Relaxed structures: C2/m SrBi2O4(100) on P-43m Cu3TaS4(110)

3 cells of SrBi2O4(100) on 2 of Cu3TaS4(110), with [011] along [1-10]; the film is strained by +4.2% and +2.6% in the plane and −2.3% along its normal. The learned potential PET-MAD placed the film on the substrate, for up to three pairs of terminations. DFT then relaxed up to 6 Å on each side of the interface, with the rest of the substrate held and the rest of the film rigid, and the same atoms of each slab alone.

The interface (24 Bi, 30 Cu, 48 O, 40 S, 12 Sr and 10 Ta atoms), relaxed in r2SCAN+rVV10:
164
Lattice="0 7.7047 0 -10.8961 0 0 0 0 50.4" pbc="T T F"
S -6.725 4.212 6.556
S -1.277 4.212 6.556
Cu -7.927 6 7.007
Cu -2.478 6 7.007
S -9.53 2.035 8.415
S -4.082 2.035 8.415
Ta -8.155 3.852 8.371
Ta -2.707 3.852 8.371
Cu -10.88 3.923 8.469
Cu -5.432 3.923 8.469
S -9.494 5.798 8.556
S -4.046 5.798 8.556
Cu -8.243 1.918 10.332
Cu -2.795 1.918 10.332
S -6.86 3.804 10.287
S -1.412 3.804 10.287
Cu -8.118 5.724 10.408
Cu -2.67 5.724 10.408
S -6.843 7.703 10.406
S -1.395 7.703 10.406
Ta -8.172 0 12.286
Cu -5.448 0 12.286
Ta -2.724 0 12.286
Cu 0 0 12.286
S -9.505 1.885 12.286
S -4.057 1.885 12.286
S -9.505 5.819 12.286
S -4.057 5.819 12.286
S -6.839 0 14.171
S -1.391 0 14.171
Cu -8.172 1.926 14.212
Cu -2.724 1.926 14.212
Cu -8.172 5.779 14.212
Cu -2.724 5.779 14.212
S -6.839 3.852 14.253
S -1.391 3.852 14.253
S -9.505 1.967 16.138
S -4.057 1.967 16.138
Ta -8.172 3.852 16.138
Cu -5.448 3.852 16.138
Ta -2.724 3.852 16.138
Cu 0 3.852 16.138
S -9.505 5.738 16.138
S -4.057 5.738 16.138
S -6.839 3.852 18.023
S -1.391 3.852 18.023
S -6.839 0 18.105
S -1.391 0 18.105
Cu -8.172 1.926 18.064
Cu -2.724 1.926 18.064
Cu -8.172 5.779 18.064
Cu -2.724 5.779 18.064
Ta -8.172 0 19.99
Cu -5.448 0 19.99
Ta -2.724 0 19.99
Cu 0 0 19.99
S -9.505 1.885 19.99
S -4.057 1.885 19.99
S -9.505 5.819 19.99
S -4.057 5.819 19.99
S -6.839 0.019 21.874
S -1.381 0.004 21.869
Cu -8.209 1.94 21.909
Cu -2.719 1.937 21.897
S -6.862 3.862 21.899
S -1.379 3.858 21.93
Cu -8.153 5.794 21.934
Cu -2.69 5.765 21.91
Cu -5.391 3.857 23.686
S -9.51 2.029 23.823
S -4.033 1.988 23.791
Ta -8.122 3.843 23.846
Ta -2.681 3.824 23.844
Cu -10.842 3.936 23.761
S -4.008 5.761 23.838
S -9.413 5.79 23.93
S -6.677 3.897 25.6
S -1.284 4.007 25.664
Cu -2.7 5.751 25.661
Cu -8.275 5.61 25.869
O -8.423 5.959 27.788
Bi -9.688 4.118 28.031
Bi -2.397 6.844 28.033
Bi -6.081 1.666 28.102
Bi -9.925 0.034 28.274
O -0.229 5.971 28.317
O -3.878 0.829 28.36
O -1.176 0.807 28.421
Bi -2.674 2.625 28.452
O -7.537 3.459 28.537
Bi -6.186 5.153 28.453
O -4.844 3.353 28.58
O -2.858 6.132 29.85
O -6.448 1.034 29.979
O -10.106 3.692 29.97
O -9.78 0.026 30.287
O -2.595 2.628 30.464
O -6.296 5.284 30.46
Sr -4.032 0.677 31.1
Sr -7.636 3.266 31.13
Sr -0.348 5.797 31.069
Sr -0.313 2.017 31.458
Sr -3.951 4.595 31.491
Sr -7.581 7.209 31.524
O -1.71 0.035 32.14
O -5.345 2.633 32.151
O -8.989 5.211 32.154
O -8.769 1.658 32.646
O -1.505 4.226 32.646
O -5.137 6.795 32.646
Bi -1.719 0.042 34.154
O -3.165 1.865 34.222
Bi -5.351 2.61 34.154
O -6.797 4.433 34.222
Bi -8.983 5.178 34.154
O -10.429 7.001 34.222
O -0.481 1.815 34.272
O -4.113 4.384 34.272
O -7.745 6.952 34.272
Bi -9.206 1.04 34.538
Bi -1.942 3.608 34.538
Bi -5.574 6.176 34.538
Bi -3.783 0.987 37.382
Bi -7.415 3.556 37.382
Bi -0.151 6.124 37.382
O -1.61 0.212 37.647
O -5.242 2.78 37.647
O -8.874 5.348 37.647
O -9.822 0.163 37.695
O -2.558 2.732 37.695
O -6.191 5.3 37.695
Bi -0.375 1.986 37.765
Bi -4.007 4.554 37.765
Bi -7.639 7.122 37.765
O -4.221 0.37 39.272
O -7.853 2.938 39.272
O -0.589 5.506 39.272
O -0.376 1.974 39.777
O -4.008 4.543 39.777
O -7.64 7.111 39.777
Sr -5.404 2.566 40.452
Sr -9.036 5.134 40.452
Sr -1.772 7.703 40.452
Sr -8.98 1.361 40.823
Sr -1.716 3.929 40.823
Sr -5.348 6.497 40.823
O -3.123 1.94 41.514
O -6.755 4.509 41.514
O -10.387 7.077 41.514
O -6.531 0.975 41.964
O -10.163 3.543 41.964
O -2.899 6.111 41.964
O -0.908 1.23 43.515
Bi -3.086 1.99 43.523
O -4.54 3.798 43.515
Bi -6.718 4.558 43.523
O -8.172 6.366 43.515
Bi -10.35 7.126 43.523
O -9.114 1.181 43.584
O -1.85 3.749 43.584
O -5.482 6.317 43.584
Bi -6.947 0.382 43.849
Bi -10.579 2.95 43.849
Bi -3.315 5.518 43.849

The strained slab of C2/m SrBi2O4(100) alone (24 Bi, 48 O and 12 Sr atoms), relaxed in r2SCAN+rVV10:
84
Lattice="0 7.7047 0 -10.8961 0 0 0 0 28.8" pbc="T T F"
Bi -6.035 1.669 6.507
Bi -9.667 4.238 6.507
Bi -2.403 6.806 6.507
Bi -9.903 0.052 6.85
O -3.878 0.865 6.793
O -7.51 3.433 6.793
Bi -6.271 5.188 6.85
O -0.246 6.002 6.793
O -1.188 0.818 6.856
Bi -2.639 2.62 6.85
O -4.82 3.386 6.856
O -8.452 5.955 6.856
O -6.461 1.066 8.382
O -10.093 3.634 8.382
O -2.829 6.202 8.382
O -9.867 0.103 8.851
O -2.603 2.671 8.852
O -6.235 5.239 8.852
Sr -4.009 0.681 9.537
Sr -7.641 3.25 9.537
Sr -0.377 5.818 9.537
Sr -0.322 2.046 9.92
Sr -3.954 4.614 9.92
Sr -7.587 7.182 9.92
O -1.718 0.067 10.588
O -5.351 2.635 10.588
O -8.983 5.203 10.588
O -8.77 1.67 11.085
O -1.506 4.238 11.085
O -5.138 6.807 11.085
Bi -1.72 0.054 12.593
Bi -5.352 2.622 12.593
Bi -8.984 5.19 12.593
O -0.482 1.827 12.711
O -3.166 1.876 12.661
O -6.798 4.445 12.661
O -4.114 4.396 12.711
O -10.43 7.013 12.661
O -7.746 6.964 12.711
Bi -9.207 1.051 12.977
Bi -1.943 3.62 12.977
Bi -5.575 6.188 12.977
Bi -3.783 0.999 15.821
Bi -7.415 3.567 15.821
Bi -0.151 6.136 15.821
O -9.823 0.175 16.134
O -1.61 0.224 16.087
O -2.559 2.744 16.134
O -5.242 2.792 16.087
O -6.191 5.312 16.134
O -8.874 5.36 16.087
Bi -0.376 1.997 16.204
Bi -4.008 4.566 16.204
Bi -7.64 7.134 16.204
O -4.221 0.382 17.711
O -7.853 2.95 17.711
O -0.589 5.518 17.711
O -0.377 1.986 18.216
O -4.009 4.554 18.216
O -7.641 7.123 18.216
Sr -1.773 0.01 18.891
Sr -5.405 2.578 18.891
Sr -9.037 5.146 18.891
Sr -8.981 1.373 19.262
Sr -1.717 3.941 19.262
Sr -5.349 6.509 19.262
O -3.124 1.952 19.953
O -6.756 4.521 19.953
O -10.388 7.089 19.953
O -6.532 0.987 20.403
O -10.164 3.555 20.403
O -2.9 6.123 20.403
O -9.115 1.193 22.023
O -0.909 1.242 21.954
Bi -3.087 2.002 21.962
O -4.541 3.81 21.954
O -1.851 3.761 22.023
Bi -6.719 4.57 21.962
O -5.483 6.329 22.023
O -8.173 6.378 21.954
Bi -10.351 7.138 21.962
Bi -6.948 0.393 22.288
Bi -10.58 2.962 22.288
Bi -3.316 5.53 22.288
